Relaxed structures from a DFT study of the reaction O-H* + HfCl4 → O-HfCl3* + HCl (first ligand exchange) on hydroxylated anatase TiO2(001), with 4.7 terminal OH per nm²

They can include metastable forms and reference structures, such as a clean host or a free molecule. Learned potentials proposed many of the starting structures, and made any amorphous part.

A slab (H12O78Ti36), relaxed in r2SCAN+rVV10 with the first 63 atoms held:
126
Lattice="11.3252 0 0 0 11.3252 0 0 0 27.5" pbc="T T F"
H 8.209 0.358 6
H 1.219 0.565 6.51
H 5.074 3.08 6.616
O 7.602 0.597 6.709
H 11.316 2.146 6.725
O 0.296 0.587 6.818
O 3.492 0.589 6.821
H 3.692 1.567 6.768
H 7.426 2.144 6.76
O 11.254 3.138 6.788
O 4.137 3.077 6.883
O 7.269 3.125 6.881
O 0.017 5.879 7.621
O 3.733 5.895 7.627
O 7.56 5.909 7.598
O 11.28 9.149 7.622
O 3.805 9.166 7.598
O 7.571 9.197 7.658
Ti 11.31 4.165 8.206
Ti 3.755 10.856 8.22
Ti 7.536 10.867 8.233
Ti 3.772 4.221 8.28
Ti 7.527 4.213 8.252
Ti 11.322 10.812 8.269
Ti -0.001 7.499 8.414
Ti 3.772 7.538 8.405
Ti 7.549 7.511 8.417
O 5.666 11.151 8.643
O 1.909 3.917 8.657
O 9.411 4.004 8.693
O 9.453 11.131 8.65
O 5.644 4.198 8.778
O 5.663 7.532 8.775
O 9.434 7.519 8.785
O 1.884 7.566 8.78
O 1.871 10.9 8.752
O 3.765 3.738 10.233
O 7.541 3.722 10.218
O 11.323 3.737 10.187
O 7.551 11.246 10.197
O 11.315 11.25 10.237
O 3.781 11.277 10.204
O 3.774 7.502 10.328
O 7.546 7.479 10.333
O 11.324 7.494 10.337
Ti 1.874 3.714 10.639
Ti 9.431 3.734 10.633
Ti 5.655 11.305 10.639
Ti 9.438 11.298 10.65
Ti 5.659 3.75 10.664
Ti 1.887 7.501 10.727
Ti 5.658 7.518 10.728
Ti 9.437 7.509 10.728
Ti 1.89 11.271 10.658
O 1.876 1.839 11.058
O 5.665 1.846 11.059
O 9.434 1.844 11.06
O 1.883 5.615 11.093
O 5.657 5.631 11.125
O 9.435 5.617 11.103
O 1.894 9.389 11.119
O 5.66 9.404 11.093
O 9.427 9.398 11.096
O 5.644 11.287 12.607
O 9.438 11.294 12.636
O 1.87 3.72 12.672
O 5.666 3.721 12.694
O 9.431 3.723 12.68
O 1.886 7.511 12.671
O 5.657 7.517 12.699
O 9.429 7.508 12.687
O 1.884 11.294 12.656
Ti 1.885 9.413 13.039
Ti 5.655 9.409 13.03
Ti 9.428 9.414 13.028
Ti 5.649 1.829 13.084
Ti 1.883 1.86 13.106
Ti 9.428 1.864 13.095
Ti 1.882 5.611 13.096
Ti 5.668 5.589 13.126
Ti 9.434 5.601 13.127
O 3.768 9.41 13.435
O 7.542 9.407 13.421
O 11.32 9.381 13.425
O 3.761 1.841 13.537
O 7.552 1.809 13.507
O 11.315 1.805 13.548
O 3.776 5.612 13.53
O 11.323 5.596 13.541
O 7.541 5.616 13.575
O 5.669 1.45 14.983
O 1.895 6.04 14.99
O 1.878 9.43 14.993
O 9.432 9.427 14.972
O 5.658 9.475 14.979
O 1.877 1.717 15.095
O 9.413 1.702 15.091
O 5.631 5.795 15.112
O 9.453 5.872 15.068
Ti 7.542 9.401 15.344
Ti 11.316 9.403 15.339
Ti 3.77 9.435 15.355
Ti 0.003 1.434 15.515
Ti 3.787 1.424 15.521
Ti 7.543 1.383 15.477
Ti 0.01 6.093 15.509
Ti 3.77 6.104 15.482
Ti 7.556 6.056 15.557
O 3.805 7.783 16.118
O 7.527 7.775 16.126
O 11.304 7.796 16.145
O 7.59 11.051 16.139
O 11.295 11.095 16.099
O 3.733 11.065 16.161
O 4.064 2.495 16.907
O 7.219 2.496 16.91
O 0.245 5.026 16.901
O 3.424 4.978 16.903
O 11.276 2.486 17.04
H 3.857 3.473 16.976
H 0.101 4.044 17.014
H 7.548 4.055 17.042
O 7.614 5.046 16.989
H 6.288 2.484 17.198
H 2.491 4.984 17.18
H 10.736 2.208 17.788

A slab (Cl4H12HfO78Ti36), relaxed in r2SCAN+rVV10 with the first 63 atoms held:
131
Lattice="11.3252 0 0 0 11.3252 0 0 0 27.5" pbc="T T F"
H 8.209 0.358 6
H 1.219 0.565 6.51
H 5.074 3.08 6.616
O 7.602 0.597 6.709
H 11.316 2.146 6.725
O 0.296 0.587 6.818
O 3.492 0.589 6.821
H 3.692 1.567 6.768
H 7.426 2.144 6.76
O 11.254 3.138 6.788
O 4.137 3.077 6.883
O 7.269 3.125 6.881
O 0.017 5.879 7.621
O 3.733 5.895 7.627
O 7.56 5.909 7.598
O 11.28 9.149 7.622
O 3.805 9.166 7.598
O 7.571 9.197 7.658
Ti 11.31 4.165 8.206
Ti 3.755 10.856 8.22
Ti 7.536 10.867 8.233
Ti 3.772 4.221 8.28
Ti 7.527 4.213 8.252
Ti 11.322 10.812 8.269
Ti -0.001 7.499 8.414
Ti 3.772 7.538 8.405
Ti 7.549 7.511 8.417
O 5.666 11.151 8.643
O 1.909 3.917 8.657
O 9.411 4.004 8.693
O 9.453 11.131 8.65
O 5.644 4.198 8.778
O 5.663 7.532 8.775
O 9.434 7.519 8.785
O 1.884 7.566 8.78
O 1.871 10.9 8.752
O 3.765 3.738 10.233
O 7.541 3.722 10.218
O 11.323 3.737 10.187
O 7.551 11.246 10.197
O 11.315 11.25 10.237
O 3.781 11.277 10.204
O 3.774 7.502 10.328
O 7.546 7.479 10.333
O 11.324 7.494 10.337
Ti 1.874 3.714 10.639
Ti 9.431 3.734 10.633
Ti 5.655 11.305 10.639
Ti 9.438 11.298 10.65
Ti 5.659 3.75 10.664
Ti 1.887 7.501 10.727
Ti 5.658 7.518 10.728
Ti 9.437 7.509 10.728
Ti 1.89 11.271 10.658
O 1.876 1.839 11.058
O 5.665 1.846 11.059
O 9.434 1.844 11.06
O 1.883 5.615 11.093
O 5.657 5.631 11.125
O 9.435 5.617 11.103
O 1.894 9.389 11.119
O 5.66 9.404 11.093
O 9.427 9.398 11.096
O 1.858 11.273 12.62
O 5.678 11.296 12.626
O 9.446 11.304 12.646
O 1.861 3.712 12.677
O 5.662 3.729 12.691
O 9.445 3.734 12.685
O 1.875 7.49 12.704
O 5.636 7.523 12.69
O 9.456 7.524 12.661
Ti 1.887 9.387 13.039
Ti 5.658 9.419 13.03
Ti 9.43 9.43 13.027
Ti 1.877 1.808 13.095
Ti 5.667 1.851 13.089
Ti 9.445 1.882 13.121
Ti 1.87 5.564 13.133
Ti 5.646 5.603 13.11
Ti 9.434 5.63 13.111
O 3.769 9.444 13.432
O 7.548 9.391 13.425
O 11.321 9.405 13.427
O 3.778 1.829 13.494
O 7.562 1.828 13.539
O 7.536 5.624 13.519
O 11.319 1.854 13.61
O 3.754 5.615 13.558
O 11.32 5.59 13.624
O 1.9 1.345 14.956
O 5.66 1.603 15.034
O 9.415 6.124 14.972
O 1.883 9.409 14.993
O 5.66 9.426 14.976
O 9.434 9.419 14.982
O 9.442 1.752 15.106
O 1.871 5.715 15.124
O 5.655 5.868 15.062
Ti 11.32 9.402 15.325
Ti 3.772 9.405 15.356
Ti 7.547 9.417 15.351
Ti 3.772 1.35 15.451
Ti 7.538 1.432 15.513
Ti 3.777 6.048 15.526
Ti 7.543 6.134 15.466
Ti 0.011 1.484 15.582
Ti 11.303 5.989 15.589
O 11.315 7.711 16.04
O 0.001 11.095 16.046
O 3.738 7.725 16.101
O 7.583 11.091 16.111
O 7.505 7.813 16.16
O 3.809 11.009 16.173
H 1.878 2.714 16.744
O 0.888 2.816 16.702
O 10.426 4.67 16.722
O 3.542 2.528 16.756
H 9.438 4.784 16.778
O 7.774 4.983 16.799
H 3.837 3.48 16.923
H 7.477 4.028 16.933
O 7.358 2.508 16.993
O 3.955 4.991 17.02
H 7.95 2.261 17.729
H 3.352 5.233 17.749
Cl 10.075 1.603 18.115
Cl 1.239 5.881 18.138
Hf 0.002 3.736 18.436
Cl 1.719 2.933 19.811
Cl 9.622 4.517 19.838

A slab (Cl4H12HfO78Ti36), relaxed in r2SCAN+rVV10 with the first 63 atoms held:
131
Lattice="11.3252 0 0 0 11.3252 0 0 0 27.5" pbc="T T F"
H 8.209 0.358 6
H 1.219 0.565 6.51
H 5.074 3.08 6.616
O 7.602 0.597 6.709
H 11.316 2.146 6.725
O 0.296 0.587 6.818
O 3.492 0.589 6.821
H 3.692 1.567 6.768
H 7.426 2.144 6.76
O 11.254 3.138 6.788
O 4.137 3.077 6.883
O 7.269 3.125 6.881
O 0.017 5.879 7.621
O 3.733 5.895 7.627
O 7.56 5.909 7.598
O 11.28 9.149 7.622
O 3.805 9.166 7.598
O 7.571 9.197 7.658
Ti 11.31 4.165 8.206
Ti 3.755 10.856 8.22
Ti 7.536 10.867 8.233
Ti 3.772 4.221 8.28
Ti 7.527 4.213 8.252
Ti 11.322 10.812 8.269
Ti -0.001 7.499 8.414
Ti 3.772 7.538 8.405
Ti 7.549 7.511 8.417
O 5.666 11.151 8.643
O 1.909 3.917 8.657
O 9.411 4.004 8.693
O 9.453 11.131 8.65
O 5.644 4.198 8.778
O 5.663 7.532 8.775
O 9.434 7.519 8.785
O 1.884 7.566 8.78
O 1.871 10.9 8.752
O 3.765 3.738 10.233
O 7.541 3.722 10.218
O 11.323 3.737 10.187
O 7.551 11.246 10.197
O 11.315 11.25 10.237
O 3.781 11.277 10.204
O 3.774 7.502 10.328
O 7.546 7.479 10.333
O 11.324 7.494 10.337
Ti 1.874 3.714 10.639
Ti 9.431 3.734 10.633
Ti 5.655 11.305 10.639
Ti 9.438 11.298 10.65
Ti 5.659 3.75 10.664
Ti 1.887 7.501 10.727
Ti 5.658 7.518 10.728
Ti 9.437 7.509 10.728
Ti 1.89 11.271 10.658
O 1.876 1.839 11.058
O 5.665 1.846 11.059
O 9.434 1.844 11.06
O 1.883 5.615 11.093
O 5.657 5.631 11.125
O 9.435 5.617 11.103
O 1.894 9.389 11.119
O 5.66 9.404 11.093
O 9.427 9.398 11.096
O 1.85 11.273 12.622
O 5.679 11.296 12.624
O 9.459 11.304 12.647
O 1.868 3.713 12.678
O 5.655 3.73 12.691
O 9.446 3.734 12.682
O 1.889 7.491 12.703
O 5.64 7.522 12.692
O 9.443 7.524 12.66
Ti 1.892 9.386 13.041
Ti 5.662 9.419 13.032
Ti 9.436 9.427 13.028
Ti 1.873 1.806 13.103
Ti 5.668 1.85 13.087
Ti 9.451 1.878 13.123
Ti 1.875 5.562 13.129
Ti 5.646 5.602 13.113
Ti 9.425 5.623 13.098
O 0 9.392 13.43
O 7.553 9.402 13.427
O 3.774 9.452 13.434
O 3.777 1.824 13.495
O 7.563 1.829 13.531
O 7.534 5.617 13.52
O 11.32 1.869 13.622
O 3.753 5.617 13.566
O 11.321 5.61 13.592
O 1.9 1.349 14.966
O 5.664 1.6 15.03
O 9.418 6.113 14.963
O 1.889 9.411 14.993
O 5.665 9.42 14.977
O 9.44 9.406 14.984
O 9.438 1.757 15.096
O 1.861 5.714 15.138
O 5.658 5.858 15.069
Ti 0.002 9.406 15.33
Ti 3.777 9.408 15.359
Ti 7.552 9.418 15.35
Ti 3.774 1.353 15.451
Ti 7.538 1.434 15.507
Ti 3.774 6.049 15.533
Ti 11.292 6.015 15.543
Ti 7.542 6.128 15.475
Ti 0.007 1.503 15.607
O 0.008 11.099 16.032
O 0.017 7.713 16.063
O 3.74 7.726 16.102
O 7.59 11.091 16.107
O 7.512 7.806 16.155
O 3.816 11.01 16.175
O 3.566 2.542 16.744
H 1.897 2.776 16.681
O 0.911 2.898 16.655
O 10.499 4.804 16.815
O 7.808 4.999 16.822
H 3.859 3.495 16.921
H 7.517 4.041 16.94
H 9.509 4.885 16.883
O 7.364 2.515 16.983
O 3.957 5 17.026
H 7.964 2.269 17.712
H 3.357 5.242 17.762
Cl 10.131 1.646 18.001
Cl 1.393 5.862 18.404
Hf 0.124 3.768 18.461
Cl 1.77 2.713 19.751
Cl 9.718 4.405 19.905

A slab (Cl4H12HfO78Ti36), relaxed in r2SCAN+rVV10 with the first 63 atoms held:
131
Lattice="11.3252 0 0 0 11.3252 0 0 0 27.5" pbc="T T F"
H 8.209 0.358 6
H 1.219 0.565 6.51
H 5.074 3.08 6.616
O 7.602 0.597 6.709
H 11.316 2.146 6.725
O 0.296 0.587 6.818
O 3.492 0.589 6.821
H 3.692 1.567 6.768
H 7.426 2.144 6.76
O 11.254 3.138 6.787
O 4.137 3.077 6.883
O 7.269 3.125 6.881
O 0.017 5.879 7.621
O 3.733 5.895 7.627
O 7.56 5.909 7.598
O 11.28 9.149 7.622
O 3.805 9.166 7.598
O 7.571 9.197 7.658
Ti 11.31 4.165 8.206
Ti 3.755 10.856 8.22
Ti 7.536 10.867 8.233
Ti 3.772 4.221 8.28
Ti 7.527 4.213 8.252
Ti 11.322 10.812 8.269
Ti -0.001 7.499 8.414
Ti 3.772 7.538 8.405
Ti 7.549 7.511 8.417
O 5.666 11.151 8.643
O 1.909 3.917 8.657
O 9.411 4.004 8.693
O 9.453 11.131 8.65
O 5.644 4.198 8.778
O 5.663 7.532 8.775
O 9.434 7.519 8.785
O 1.884 7.566 8.78
O 1.871 10.9 8.752
O 3.765 3.738 10.233
O 7.541 3.722 10.218
O 11.323 3.737 10.187
O 7.551 11.246 10.197
O 11.315 11.25 10.237
O 3.781 11.277 10.204
O 3.774 7.502 10.328
O 7.546 7.479 10.333
O 11.324 7.494 10.337
Ti 1.874 3.714 10.639
Ti 9.431 3.734 10.633
Ti 5.655 11.305 10.639
Ti 9.438 11.298 10.65
Ti 5.659 3.75 10.664
Ti 1.887 7.501 10.727
Ti 5.658 7.518 10.728
Ti 9.437 7.509 10.728
Ti 1.89 11.271 10.658
O 1.876 1.839 11.058
O 5.665 1.846 11.059
O 9.434 1.844 11.06
O 1.883 5.615 11.093
O 5.657 5.631 11.125
O 9.435 5.617 11.103
O 1.894 9.389 11.119
O 5.66 9.404 11.093
O 9.427 9.398 11.096
O 1.898 11.288 12.643
O 5.654 11.295 12.62
O 9.427 11.29 12.621
O 1.873 3.729 12.67
O 5.658 3.735 12.691
O 9.444 3.731 12.681
O 1.886 7.504 12.695
O 5.663 7.523 12.694
O 9.427 7.514 12.691
Ti 1.893 9.408 13.037
Ti 5.656 9.419 13.03
Ti 9.423 9.41 13.026
Ti 1.899 1.845 13.093
Ti 5.658 1.844 13.104
Ti 9.421 1.847 13.091
Ti 1.888 5.59 13.113
Ti 5.658 5.597 13.118
Ti 9.429 5.587 13.116
O 3.772 9.443 13.435
O 7.545 9.463 13.429
O 11.32 9.45 13.425
O 0 1.838 13.508
O 3.771 1.861 13.529
O 7.549 1.861 13.524
O 3.768 5.642 13.547
O 7.549 5.64 13.553
O 11.32 5.66 13.553
O 5.664 1.52 15.016
O 9.445 1.522 15.01
O 1.875 1.573 15.028
O 1.878 9.379 14.989
O 5.657 9.378 14.983
O 9.436 9.368 14.981
O 1.873 5.748 15.094
O 5.657 5.769 15.092
O 9.443 5.762 15.098
Ti 7.544 9.409 15.346
Ti 11.319 9.41 15.325
Ti 3.773 9.403 15.356
Ti 0.003 1.393 15.45
Ti 3.779 1.396 15.518
Ti 7.548 1.394 15.509
Ti 3.78 6.038 15.533
Ti 7.54 6.038 15.536
Ti 11.324 6.048 15.516
O 0.009 7.716 16.064
O 3.755 7.712 16.099
O 7.54 7.711 16.081
O 11.314 11.05 16.111
O 3.758 11.009 16.151
O 7.558 11.008 16.152
O 11.289 2.6 16.832
O 3.795 2.46 16.891
O 7.583 2.471 16.876
H 3.814 3.451 17.039
H 0.013 4.115 17.041
O 3.778 5.003 17.042
H 7.55 3.452 17.057
O 7.535 5.023 17.068
O 11.313 5.121 17.172
H 10.795 2.41 17.649
H 3.278 5.367 17.798
H 7.858 5.442 17.879
Cl 9.345 7.21 18.716
Cl 1.96 6.672 18.972
Hf 11.102 5.771 19.263
Cl 10.348 3.544 19.59
Cl 11.13 6.195 21.555

A slab (Cl4H12HfO78Ti36), relaxed in r2SCAN+rVV10 with the first 63 atoms held:
131
Lattice="11.3252 0 0 0 11.3252 0 0 0 27.5" pbc="T T F"
H 8.209 0.358 6
H 1.219 0.565 6.51
H 5.074 3.08 6.616
O 7.602 0.597 6.709
H 11.316 2.146 6.725
O 0.296 0.587 6.818
O 3.492 0.589 6.821
H 3.692 1.567 6.768
H 7.426 2.144 6.76
O 11.254 3.138 6.788
O 4.137 3.077 6.883
O 7.269 3.125 6.881
O 0.017 5.879 7.621
O 3.733 5.895 7.627
O 7.56 5.909 7.598
O 11.28 9.149 7.622
O 3.805 9.166 7.598
O 7.571 9.197 7.658
Ti 11.31 4.165 8.206
Ti 3.755 10.856 8.22
Ti 7.536 10.867 8.233
Ti 3.772 4.221 8.28
Ti 7.527 4.213 8.252
Ti 11.322 10.812 8.269
Ti -0.001 7.499 8.414
Ti 3.772 7.538 8.405
Ti 7.549 7.511 8.417
O 9.453 11.131 8.65
O 5.666 11.151 8.643
O 1.91 3.917 8.657
O 9.411 4.004 8.693
O 5.644 4.198 8.778
O 5.663 7.532 8.775
O 9.434 7.519 8.785
O 1.884 7.566 8.78
O 1.871 10.9 8.752
O 3.765 3.738 10.233
O 7.541 3.722 10.218
O 11.323 3.737 10.187
O 7.551 11.246 10.197
O 11.315 11.25 10.237
O 3.781 11.277 10.204
O 3.774 7.502 10.328
O 7.546 7.479 10.333
O 11.324 7.494 10.337
Ti 1.874 3.714 10.639
Ti 9.431 3.734 10.633
Ti 5.655 11.305 10.639
Ti 9.438 11.298 10.65
Ti 5.659 3.75 10.664
Ti 1.887 7.501 10.727
Ti 5.658 7.518 10.728
Ti 9.437 7.51 10.728
Ti 1.89 11.271 10.658
O 1.876 1.839 11.058
O 5.665 1.846 11.06
O 9.434 1.844 11.06
O 1.883 5.615 11.093
O 5.657 5.632 11.125
O 9.435 5.617 11.103
O 1.894 9.389 11.119
O 5.66 9.404 11.093
O 9.427 9.398 11.096
O 1.898 11.291 12.642
O 5.637 11.284 12.591
O 9.441 11.301 12.639
O 1.883 3.726 12.665
O 5.654 3.729 12.691
O 9.434 3.734 12.678
O 1.878 7.501 12.704
O 5.673 7.519 12.708
O 9.414 7.521 12.678
Ti 1.886 9.405 13.042
Ti 5.653 9.409 13.034
Ti 9.425 9.419 13.029
Ti 1.893 1.844 13.091
Ti 5.648 1.822 13.068
Ti 9.445 1.872 13.094
Ti 1.882 5.584 13.125
Ti 5.657 5.582 13.137
Ti 9.423 5.612 13.111
O 3.771 9.431 13.434
O 11.314 9.445 13.426
O 7.543 9.483 13.438
O 0.001 1.836 13.523
O 7.554 1.835 13.495
O 3.774 1.869 13.508
O 11.321 5.627 13.536
O 7.531 5.62 13.568
O 3.773 5.66 13.575
O 5.663 1.327 14.928
O 1.905 1.596 15.036
O 9.43 5.938 15.021
O 9.429 9.336 14.987
O 1.883 9.458 14.982
O 5.65 9.461 14.986
O 9.424 1.718 15.078
O 1.867 5.673 15.109
O 5.659 5.657 15.157
Ti 7.544 9.436 15.349
Ti 11.312 9.421 15.332
Ti 7.541 1.43 15.434
Ti 3.768 9.423 15.354
Ti 0.022 1.433 15.491
Ti 3.799 1.388 15.477
Ti 11.315 6.048 15.509
Ti 3.77 6.011 15.56
Ti 7.551 6.032 15.551
O 0.134 7.728 16
O 7.414 7.717 16
O 3.75 7.702 16.053
O 7.604 11.08 16.116
O 11.271 11.079 16.097
O 3.742 11.03 16.167
O 7.071 2.752 16.612
O 4.092 2.552 16.769
O 0.139 2.57 16.885
H 6.13 2.747 16.877
H 3.857 3.497 17.013
H 11.282 4.147 17.035
H 7.699 4.157 17.098
O 3.693 5.034 17.125
O 7.965 5.122 17.14
O 10.987 5.104 17.078
H 10.818 2.469 17.644
H 3.303 5.354 17.947
Cl 9.467 7.729 18.278
Cl 9.359 2.928 18.846
Hf 9.48 5.408 18.827
Cl 0.063 5.458 20.191
Cl 7.763 5.541 20.399

A slab (H12O78Ti36), relaxed in r2SCAN+rVV10 with the first 63 atoms held:
126
Lattice="11.3252 0 0 0 11.3252 0 0 0 27.5" pbc="T T F"
H 8.209 0.358 6
H 1.219 0.565 6.51
H 5.074 3.08 6.616
O 7.602 0.597 6.709
H 11.316 2.146 6.725
O 0.296 0.587 6.818
O 3.492 0.589 6.821
H 3.692 1.567 6.768
H 7.426 2.144 6.76
O 11.254 3.138 6.788
O 4.137 3.077 6.883
O 7.269 3.125 6.881
O 0.017 5.879 7.621
O 3.733 5.895 7.627
O 7.56 5.909 7.598
O 11.28 9.149 7.622
O 3.805 9.166 7.598
O 7.571 9.197 7.658
Ti 11.31 4.165 8.206
Ti 3.755 10.856 8.22
Ti 7.536 10.867 8.233
Ti 3.772 4.221 8.28
Ti 7.527 4.213 8.252
Ti 11.322 10.812 8.269
Ti -0.001 7.499 8.414
Ti 3.772 7.538 8.405
Ti 7.549 7.511 8.417
O 5.666 11.151 8.643
O 1.909 3.917 8.657
O 9.411 4.004 8.693
O 9.453 11.131 8.65
O 5.644 4.198 8.778
O 5.663 7.532 8.775
O 9.434 7.519 8.785
O 1.884 7.566 8.78
O 1.871 10.9 8.752
O 3.765 3.738 10.233
O 7.541 3.722 10.218
O 11.323 3.737 10.187
O 7.551 11.246 10.197
O 11.315 11.25 10.237
O 3.781 11.277 10.204
O 3.774 7.502 10.328
O 7.546 7.479 10.333
O 11.324 7.494 10.337
Ti 1.874 3.714 10.639
Ti 9.431 3.734 10.633
Ti 5.655 11.305 10.639
Ti 9.438 11.298 10.65
Ti 5.659 3.75 10.664
Ti 1.887 7.501 10.727
Ti 5.658 7.518 10.728
Ti 9.437 7.509 10.728
Ti 1.89 11.271 10.658
O 1.876 1.839 11.058
O 5.665 1.846 11.059
O 9.434 1.844 11.06
O 1.883 5.615 11.093
O 5.657 5.631 11.125
O 9.435 5.617 11.103
O 1.894 9.389 11.119
O 5.66 9.404 11.093
O 9.427 9.398 11.096
O 5.644 11.288 12.609
O 9.438 11.294 12.636
O 1.871 3.72 12.672
O 5.668 3.721 12.694
O 9.432 3.723 12.68
O 1.887 7.512 12.669
O 5.657 7.517 12.698
O 9.431 7.507 12.687
O 1.886 11.294 12.657
Ti 1.885 9.414 13.039
Ti 5.655 9.41 13.03
Ti 9.429 9.413 13.028
Ti 5.651 1.832 13.085
Ti 1.885 1.861 13.106
Ti 9.428 1.863 13.095
Ti 1.883 5.612 13.096
Ti 5.668 5.59 13.126
Ti 9.436 5.6 13.127
O 3.769 9.408 13.435
O 7.543 9.404 13.42
O 11.321 9.382 13.425
O 3.762 1.84 13.539
O 7.552 1.808 13.506
O 11.316 1.801 13.546
O -0.001 5.596 13.541
O 3.777 5.611 13.53
O 7.543 5.616 13.575
O 5.671 1.466 14.99
O 1.896 6.048 14.987
O 1.879 9.429 14.993
O 9.432 9.427 14.972
O 5.659 9.475 14.978
O 1.876 1.72 15.098
O 9.414 1.699 15.089
O 5.632 5.797 15.111
O 9.455 5.869 15.068
Ti 7.543 9.399 15.342
Ti 11.317 9.405 15.34
Ti 3.771 9.435 15.356
Ti 0.005 1.434 15.511
Ti 3.787 1.426 15.525
Ti 7.545 1.382 15.477
Ti 0.013 6.094 15.509
Ti 3.771 6.105 15.482
Ti 7.557 6.055 15.556
O 3.807 7.785 16.12
O 7.529 7.774 16.125
O 11.302 7.796 16.145
O 7.587 11.05 16.136
O 11.296 11.094 16.098
O 3.735 11.066 16.16
O 4.048 2.491 16.918
O 7.248 2.489 16.922
O 0.258 5.028 16.9
O 3.419 4.98 16.9
O 11.262 2.493 17.033
H 3.85 3.47 16.983
H 0.112 4.044 17.005
H 7.556 4.052 17.04
O 7.612 5.044 16.987
H 6.328 2.467 17.238
H 2.485 4.987 17.175
H 10.65 2.253 17.738

A slab (Cl3H11HfO78Ti36), relaxed in r2SCAN+rVV10 with the first 63 atoms held:
129
Lattice="11.3252 0 0 0 11.3252 0 0 0 27.5" pbc="T T F"
H 8.209 0.358 6
H 1.219 0.565 6.51
H 5.074 3.08 6.616
O 7.602 0.597 6.709
H 11.316 2.146 6.725
O 0.296 0.587 6.818
O 3.492 0.589 6.821
H 3.692 1.567 6.768
H 7.426 2.144 6.76
O 11.254 3.138 6.788
O 4.137 3.077 6.883
O 7.269 3.125 6.881
O 0.017 5.879 7.621
O 3.733 5.895 7.627
O 7.56 5.909 7.598
O 11.28 9.149 7.622
O 3.805 9.166 7.598
O 7.571 9.197 7.658
Ti 11.31 4.165 8.206
Ti 3.755 10.856 8.22
Ti 7.536 10.867 8.233
Ti 3.772 4.221 8.28
Ti 7.527 4.213 8.252
Ti 11.322 10.812 8.269
Ti -0.001 7.499 8.414
Ti 3.772 7.538 8.405
Ti 7.549 7.511 8.417
O 5.666 11.151 8.643
O 1.909 3.917 8.657
O 9.411 4.004 8.693
O 9.453 11.131 8.65
O 5.644 4.198 8.778
O 5.663 7.532 8.775
O 9.434 7.519 8.785
O 1.884 7.566 8.78
O 1.871 10.9 8.752
O 3.765 3.738 10.233
O 7.541 3.722 10.218
O 11.323 3.737 10.187
O 7.551 11.246 10.197
O 11.315 11.25 10.237
O 3.781 11.277 10.204
O 3.774 7.502 10.328
O 7.546 7.479 10.333
O 11.324 7.494 10.337
Ti 1.874 3.714 10.639
Ti 9.431 3.734 10.633
Ti 5.655 11.305 10.639
Ti 9.438 11.298 10.65
Ti 5.659 3.75 10.664
Ti 1.887 7.501 10.727
Ti 5.658 7.518 10.728
Ti 9.437 7.509 10.728
Ti 1.89 11.271 10.658
O 1.876 1.839 11.058
O 5.665 1.846 11.059
O 9.434 1.844 11.06
O 1.883 5.615 11.093
O 5.657 5.631 11.125
O 9.435 5.617 11.103
O 1.894 9.389 11.119
O 5.66 9.404 11.093
O 9.427 9.398 11.096
O 5.655 11.295 12.62
O 9.448 11.29 12.638
O 1.876 3.722 12.67
O 5.657 3.723 12.693
O 9.436 3.726 12.679
O 1.915 7.502 12.681
O 5.66 7.525 12.694
O 9.398 7.511 12.678
O 1.877 11.286 12.656
Ti 1.891 9.411 13.038
Ti 5.659 9.417 13.031
Ti 9.426 9.416 13.027
Ti 5.658 1.836 13.112
Ti 1.887 1.856 13.103
Ti 9.432 1.862 13.103
Ti 1.904 5.601 13.103
Ti 5.656 5.591 13.108
Ti 9.407 5.601 13.105
O 11.321 9.337 13.421
O 3.774 9.435 13.434
O 7.545 9.448 13.43
O 0.001 1.791 13.524
O 3.76 1.827 13.539
O 7.56 1.824 13.535
O 3.78 5.612 13.541
O 7.53 5.615 13.542
O 11.317 5.619 13.518
O 5.662 1.559 15.025
O 1.9 5.896 15.043
O 9.409 5.902 15.045
O 1.88 9.386 14.989
O 5.66 9.445 14.988
O 9.437 9.387 14.978
O 1.855 1.719 15.083
O 9.468 1.705 15.07
O 5.653 5.838 15.087
Ti 11.32 9.322 15.325
Ti 11.314 5.994 15.448
Ti 3.773 9.436 15.353
Ti 7.547 9.446 15.351
Ti 0.005 1.412 15.494
Ti 3.775 1.433 15.534
Ti 7.551 1.443 15.528
Ti 3.778 6.095 15.52
Ti 7.53 6.103 15.523
O 11.318 11.063 16.011
O 11.323 7.699 16.117
O 3.776 7.766 16.12
O 7.536 7.774 16.116
O 3.723 11.051 16.148
O 7.602 11.06 16.147
O 11.316 4.643 16.609
O 3.838 2.474 16.932
O 7.514 2.507 16.91
H 3.868 3.465 17.029
H 7.466 3.495 17.044
O 3.748 5.039 17.009
O 7.558 5.065 17.026
O 11.271 2.143 17.313
H 3.186 5.203 17.783
H 8.07 5.383 17.795
H 10.999 1.425 17.906
Hf 11.089 3.962 18.436
Cl 9.81 5.886 19.056
Cl 1.827 4.293 19.474
Cl 9.819 2.503 19.826
